Relaxed point defects in Ag2CuPTe4 (I-4)

Each is one defect in a periodic cell, named by the atoms that it adds and removes. Nearby atoms may have rearranged, and its site needn't be the most stable one. Unless it was free, the lattice is the bulk crystal's, which may come from another functional.

One interstitial O atom (Ag12Cu6OP6Te24, charge -2), loosely relaxed in r2SCAN+rVV10:
49
Lattice="-9.4095 3.1365 -5.7329 -3.1365 9.4095 5.7329 3.1365 9.4095 -5.7329" pbc="T T T"
Ag -6.064 9.301 -8.422
Te -7.799 13.88 -7.305
Te -4.632 11.183 -7.094
Te -7.741 7.716 -6.885
Cu -0.096 12.18 -5.852
Ag 2.713 9.307 -5.752
Cu -6.368 12.485 -5.761
Ag -3.185 9.252 -5.72
Cu -6.336 18.876 -5.734
Cu -6.316 6.086 -5.638
Ag -9.467 9.37 -5.588
Te -7.803 4.464 -4.425
Te -4.935 14.115 -4.414
Te -7.586 17.106 -4.398
Te -4.945 7.755 -4.265
Te -1.509 10.859 -4.265
Te 1.206 7.707 -4.171
Te -7.683 10.942 -4.237
Ag -9.38 6.39 -3.07
P -6.296 3.17 -2.858
P -6.271 9.385 -2.858
P -0.049 9.378 -2.881
Ag -3.143 12.664 -2.868
P -6.243 15.647 -2.907
Ag -3.07 6.258 -2.764
Ag -9.49 12.596 -2.75
Te -4.722 17.149 -1.585
Te -1.519 14.411 -1.46
Te -1.246 2.035 -1.41
Te -7.871 8.061 -1.405
Te -4.738 10.802 -1.421
Te -4.705 4.451 -1.331
Te -1.534 8.051 -1.283
Te -11.123 10.831 -1.317
Te -7.764 14.269 -1.332
Ag 0.065 12.463 -0.205
Cu -3.327 15.729 -0.112
Ag -6.241 6.302 -0.014
Cu -3.232 9.399 -0.005
Ag -6.306 12.425 0.09
Te -1.982 4.611 1.218
Te -1.734 10.981 1.335
Te -4.541 14.071 1.382
Te -4.578 7.881 1.489
Te -8.085 10.964 1.522
O -1.331 14.193 1.462
P -2.269 13.295 2.269
P -3.136 6.289 2.784
Ag -6.077 9.719 3.118

One interstitial O atom (Ag12Cu6OP6Te24), loosely relaxed in r2SCAN+rVV10:
49
Lattice="-9.4095 3.1365 -5.7329 -3.1365 9.4095 5.7329 3.1365 9.4095 -5.7329" pbc="T T T"
Ag -6.37 9.204 -8.704
P -3.176 12.458 -8.62
Ag -6.426 15.785 -8.478
Te -4.623 10.904 -7.308
Te -7.855 13.807 -7.092
Te -7.972 7.702 -7.023
Cu -6.097 12.397 -5.952
Cu -6.327 18.779 -5.718
Ag -3.107 9.33 -5.625
Ag -9.38 9.605 -5.605
Cu -6.546 6.32 -5.512
Te -4.509 13.918 -4.786
Te 1.378 7.812 -4.374
Te -5.014 7.915 -4.288
Te -1.265 10.866 -4.346
Te -7.555 11.136 -4.288
Te -7.619 17.081 -4.348
Te -7.788 4.627 -4.147
O -5.83 14.378 -3.241
Ag -3.028 12.47 -2.993
P 0.043 9.321 -2.885
P -6.266 9.531 -2.85
Ag -3.183 6.309 -2.845
Ag -9.355 12.661 -2.737
P -6.46 15.675 -2.63
Te -1.554 14.303 -1.455
Te -1.521 1.754 -1.406
Te -4.742 4.425 -1.408
Te -7.793 8.119 -1.413
Te -1.575 8.074 -1.406
Te -10.986 10.766 -1.407
Te -4.716 10.916 -1.396
Te -4.739 17.04 -1.435
Te -7.973 14.425 -1.07
Ag -6.094 6.449 -0.145
Ag -0.02 12.511 -0.075
Cu -3.102 3.125 -0.014
Cu -3.132 9.533 -0.025
Ag -12.524 12.518 -0.016
Cu -3.172 15.646 -0.036
Ag -6.293 12.577 0.053
Te -8.081 10.995 1.349
Te -1.782 4.794 1.359
Te -4.439 7.891 1.41
Te -4.502 14.085 1.441
Te -1.741 11.047 1.457
Ag -6.286 9.451 2.835
P -3.142 6.284 2.851
P -3.135 12.565 2.89
